Relaxed structures: P63/mmc Ti2InN(0001) on P-3m1 Li2CeN2(0001)

4 cells of Ti2InN(0001) on 3 of Li2CeN2(0001), with [2-1-10] along [1-100]; the film is strained by +0.9% and +0.9% in the plane and −0.5% along its normal. The learned potential PET-MAD placed the film on the substrate, for up to three pairs of terminations. DFT then relaxed up to 6 Å on each side of the interface, with the rest of the substrate held and the rest of the film rigid, and the same atoms of each slab alone.

The interface (15 Ce, 8 In, 30 Li, 38 N and 16 Ti atoms), relaxed in r2SCAN+rVV10:
107
Lattice="0 6.1822 0 -5.354 -3.0911 0 0 0 53.76" pbc="T T F"
Li -5.347 1.033 6.718
Li -1.778 1.033 6.718
Li -3.563 4.124 6.718
N -5.351 -1.032 7.584
N -3.566 2.059 7.584
N -1.781 5.15 7.584
Ce -5.346 -3.087 8.835
Ce -3.562 0.004 8.835
Ce -1.777 3.096 8.835
N -5.35 1.028 10.055
N -1.78 1.028 10.055
N -3.565 4.119 10.055
Li -3.57 2.059 10.972
Li 0 2.059 10.972
Li -1.785 5.151 10.972
Li -3.569 -2.061 12.054
Li -1.785 1.03 12.054
Li 0 4.122 12.054
N -1.785 -1.03 12.963
N -3.569 2.061 12.963
N 0 2.061 12.963
Ce -3.569 0 14.198
Ce 0 0 14.198
Ce -1.785 3.091 14.198
N -3.569 -2.061 15.433
N -1.785 1.03 15.433
N 0 4.122 15.433
Li -1.785 -1.03 16.342
Li -3.569 2.061 16.342
Li 0 2.061 16.342
Li -3.569 -2.061 17.483
Li -1.785 1.03 17.483
Li 0 4.122 17.483
N -1.785 -1.03 18.392
N -3.569 2.061 18.392
N 0 2.061 18.392
Ce -3.569 0 19.626
Ce 0 0 19.626
Ce -1.785 3.091 19.626
N -3.569 -2.061 20.861
N -1.785 1.03 20.861
N 0 4.122 20.861
Li -1.785 -1.03 21.77
Li -3.569 2.061 21.77
Li 0 2.061 21.77
Li -3.569 -2.061 22.911
Li -1.785 1.03 22.911
Li 0 4.122 22.911
N -1.785 -1.03 23.82
N -3.569 2.061 23.82
N 0 2.061 23.82
Ce -3.569 0 25.055
Ce 0 0 25.055
Ce -1.785 3.091 25.055
N -3.569 -2.061 26.289
N -1.785 1.03 26.289
N 0 4.122 26.289
Li -1.785 -1.03 27.198
Li -3.569 2.061 27.198
Li 0 2.061 27.198
Li -1.75 1.056 28.339
Li -3.565 4.077 28.339
Li -0.041 4.138 28.339
N -3.57 2.079 29.24
N -0.018 2.05 29.24
N -1.768 5.14 29.24
Ce -3.571 -0.001 30.396
Ce -0.002 -0.001 30.529
Ce -1.787 3.091 30.548
N -3.573 -2.014 31.691
N -5.321 1.009 31.692
N -1.824 1.007 31.694
Li -5.172 -0.941 32.708
Li -1.953 -0.909 32.709
Li -3.591 1.837 32.71
Ti -3.565 -0.051 35.483
Ti -0.916 1.476 35.459
Ti -3.565 3.07 35.465
Ti -0.86 4.568 35.458
N -5.348 3.041 36.542
N -5.351 -0.059 36.561
N -2.678 1.504 36.56
N -2.661 4.591 36.558
Ti -4.459 -1.594 37.654
Ti -1.773 -0.05 37.653
Ti -4.454 1.504 37.654
Ti -1.777 3.045 37.653
In -3.56 -0.044 40.033
In -0.883 1.502 40.033
In -3.56 3.047 40.033
In -0.883 4.593 40.033
Ti -4.454 -1.591 42.382
Ti -1.777 -0.045 42.382
Ti -4.454 1.5 42.382
Ti -1.777 3.046 42.382
N -5.347 -0.045 43.469
N -2.67 1.501 43.469
N -5.347 3.046 43.469
N -2.67 4.592 43.469
Ti -3.561 -0.046 44.565
Ti -0.884 1.5 44.565
Ti -3.561 3.045 44.565
Ti -0.884 4.591 44.565
In -4.448 -1.589 47.015
In -1.771 -0.044 47.015
In -4.448 1.502 47.015
In -1.771 3.047 47.015

The strained slab of P63/mmc Ti2InN(0001) alone (8 In, 8 N and 16 Ti atoms), relaxed in r2SCAN+rVV10:
32
Lattice="0 6.1822 0 -5.354 -3.0911 0 0 0 25.6" pbc="T T F"
Ti -3.568 -0.053 7
Ti -0.891 1.493 7
Ti -3.568 3.038 7
Ti -0.891 4.584 7
N -5.351 -0.049 8.084
N -2.674 1.497 8.084
N -5.351 3.043 8.084
N -2.674 4.588 8.084
Ti -4.457 -1.592 9.182
Ti -1.78 -0.046 9.182
Ti -4.457 1.499 9.182
Ti -1.78 3.045 9.182
In -3.563 -0.044 11.563
In -0.886 1.502 11.563
In -3.563 3.048 11.563
In -0.886 4.593 11.563
Ti -4.457 -1.591 13.912
Ti -1.78 -0.045 13.912
Ti -4.457 1.5 13.912
Ti -1.78 3.046 13.912
N -5.35 -0.044 14.998
N -2.674 1.501 14.998
N -5.35 3.047 14.998
N -2.674 4.592 14.998
Ti -3.564 -0.046 16.094
Ti -0.887 1.5 16.094
Ti -3.564 3.045 16.094
Ti -0.887 4.591 16.094
In -4.451 -1.589 18.544
In -1.774 -0.044 18.544
In -4.451 1.502 18.544
In -1.774 3.048 18.544

The interface (15 Ce, 8 In, 30 Li, 38 N and 16 Ti atoms), relaxed in r2SCAN+rVV10:
107
Lattice="0 6.1822 0 -5.354 -3.0911 0 0 0 53.76" pbc="T T F"
Li -5.347 1.033 6.838
Li -1.778 1.033 6.838
Li -3.563 4.124 6.838
N -5.351 -1.032 7.704
N -3.566 2.059 7.704
N -1.781 5.15 7.704
Ce -5.346 -3.087 8.955
Ce -3.562 0.004 8.955
Ce -1.777 3.096 8.955
N -5.35 1.028 10.175
N -1.78 1.028 10.175
N -3.565 4.119 10.175
Li -3.57 2.059 11.092
Li 0 2.059 11.092
Li -1.785 5.151 11.092
Li -3.569 -2.061 12.174
Li -1.785 1.03 12.174
Li 0 4.122 12.174
N -1.785 -1.03 13.083
N -3.569 2.061 13.083
N 0 2.061 13.083
Ce -3.569 0 14.318
Ce 0 0 14.318
Ce -1.785 3.091 14.318
N -3.569 -2.061 15.553
N -1.785 1.03 15.553
N 0 4.122 15.553
Li -1.785 -1.03 16.462
Li -3.569 2.061 16.462
Li 0 2.061 16.462
Li -3.569 -2.061 17.603
Li -1.785 1.03 17.603
Li 0 4.122 17.603
N -1.785 -1.03 18.512
N -3.569 2.061 18.512
N 0 2.061 18.512
Ce -3.569 0 19.746
Ce 0 0 19.746
Ce -1.785 3.091 19.746
N -3.569 -2.061 20.981
N -1.785 1.03 20.981
N 0 4.122 20.981
Li -1.785 -1.03 21.89
Li -3.569 2.061 21.89
Li 0 2.061 21.89
Li -3.569 -2.061 23.031
Li -1.785 1.03 23.031
Li 0 4.122 23.031
N -1.785 -1.03 23.94
N -3.569 2.061 23.94
N 0 2.061 23.94
Ce -3.569 0 25.175
Ce 0 0 25.175
Ce -1.785 3.091 25.175
N -3.569 -2.061 26.41
N -1.785 1.03 26.41
N 0 4.122 26.41
Li -1.785 -1.03 27.318
Li -3.569 2.061 27.318
Li 0 2.061 27.318
Li -1.766 1.045 28.447
Li -3.569 4.097 28.447
Li -0.025 4.131 28.447
N -3.575 2.069 29.356
N -0.013 2.058 29.356
N -1.782 5.146 29.355
Ce -3.573 -0.001 30.542
Ce -0.007 0.001 30.617
Ce -1.792 3.09 30.625
N -3.576 -2.037 31.806
N -5.344 1.023 31.823
N -1.811 1.015 31.805
Li -5.238 -0.967 32.772
Li -1.89 -0.96 32.773
Li -3.599 1.921 32.776
In -3.429 -0.028 35.436
In -0.777 1.507 35.498
In -3.424 3.111 35.48
In -0.716 4.596 35.456
Ti -4.32 -1.569 37.889
Ti -1.647 -0.022 37.881
Ti -4.323 1.518 37.88
Ti -1.646 3.067 37.884
N -5.215 -0.023 38.984
N -2.536 1.523 38.982
N -5.215 3.068 38.98
N -2.538 4.613 38.985
Ti -3.431 -0.024 40.068
Ti -0.753 1.52 40.068
Ti -3.432 3.064 40.068
Ti -0.755 4.613 40.066
In -4.32 -1.563 42.437
In -1.643 -0.017 42.437
In -4.32 1.528 42.437
In -1.643 3.074 42.437
Ti -3.429 -0.024 44.791
Ti -0.752 1.521 44.791
Ti -3.429 3.067 44.791
Ti -0.752 4.612 44.791
N -5.214 -0.023 45.861
N -2.537 1.522 45.861
N -5.214 3.068 45.861
N -2.537 4.613 45.861
Ti -4.32 -1.573 46.948
Ti -1.643 -0.028 46.948
Ti -4.32 1.518 46.948
Ti -1.643 3.063 46.948

The strained slab of P63/mmc Ti2InN(0001) alone (8 In, 8 N and 16 Ti atoms), relaxed in r2SCAN+rVV10:
32
Lattice="0 6.1822 0 -5.354 -3.0911 0 0 0 25.6" pbc="T T F"
In -3.439 -0.028 7.072
In -0.762 1.517 7.072
In -3.439 3.063 7.072
In -0.762 4.608 7.072
Ti -4.336 -1.57 9.48
Ti -1.659 -0.025 9.48
Ti -4.336 1.521 9.48
Ti -1.659 3.067 9.48
N -5.228 -0.023 10.581
N -2.551 1.522 10.581
N -5.228 3.068 10.581
N -2.551 4.613 10.581
Ti -3.445 -0.025 11.665
Ti -0.768 1.521 11.665
Ti -3.445 3.067 11.665
Ti -0.768 4.612 11.665
In -4.335 -1.561 14.036
In -1.658 -0.015 14.036
In -4.335 1.53 14.036
In -1.658 3.076 14.036
Ti -3.445 -0.022 16.39
Ti -0.768 1.523 16.39
Ti -3.445 3.069 16.39
Ti -0.768 4.614 16.39
N -5.229 -0.022 17.46
N -2.553 1.524 17.46
N -5.229 3.07 17.46
N -2.553 4.615 17.46
Ti -4.335 -1.572 18.547
Ti -1.658 -0.026 18.547
Ti -4.335 1.52 18.547
Ti -1.658 3.065 18.547
